Relaxed crystal structures

AlF3 (R-3c), relaxed in HSE06:
{"group": "R-3c", "cell": {"a": 5.011, "c": 12.473}, "sites": [["Al", "6b", 0, 0, 0], ["F", "18e", 0.445, 0, 0.25]]}

AlF3 (P6322), relaxed in HSE06:
{"group": "P6_322", "cell": {"a": 4.603, "c": 4.297}, "sites": [["Al", "2c", "1/3", "2/3", 0.25], ["F", "6g", 0.3641, 0, 0]]}

AlF3 (Cmmm), relaxed in HSE06:
{"group": "Cmmm", "cell": {"a": 10.482, "b": 5.299, "c": 3.602}, "sites": [["Al", "4g", 0.135, 0, 0], ["F", "4e", 0.25, 0.25, 0], ["F", "4i", 0, 0.2176, 0], ["F", "4h", 0.1388, 0, 0.5]]}

AlF3 (C2/c), relaxed in HSE06:
{"group": "C2/c", "cell": {"a": 5.246, "b": 7.956, "c": 4.836, "beta": 118.07}, "sites": [["Al", "4e", 0, 0.9057, 0.25], ["F", "8f", 0.7981, 0.0711, 0.9645], ["F", "4c", 0.25, 0.25, 0]]}

Mg2AlF7 (Cm), relaxed in HSE06:
{"group": "Cm", "cell": {"a": 9.681, "b": 3.498, "c": 7.388, "beta": 110.45}, "sites": [["Al", "2a", 0, 0, 0], ["Mg", "2a", 0.8082, 0, 0.3395], ["Mg", "2a", 0.6099, 0, 0.6723], ["F", "2a", 0.9361, 0, 0.1934], ["F", "2a", 0.1897, 0, 0.1591], ["F", "2a", 0.0723, 0, 0.7779], ["F", "2a", 0.817, 0, 0.8356], ["F", "2a", 0.514, 0, -0.0243], ["F", "2a", 0.6686, 0, 0.4586], ["F", "2a", 0.4062, 0, 0.4879]]}

MgAlF5 (Cm), relaxed in HSE06:
{"group": "Cm", "cell": {"a": 9.23, "b": 3.747, "c": 6.114, "beta": 128.15}, "sites": [["Al", "2a", 0, 0, 0], ["Mg", "2a", 0.839, 0, 0.4167], ["F", "2a", 0.072, 0, 0.789], ["F", "2a", 0.7789, 0, 0.6803], ["F", "2a", 0.2493, 0, 0.3135], ["F", "2a", 0.93, 0, 0.2076], ["F", "2a", 0.5382, 0, 0.0478]]}
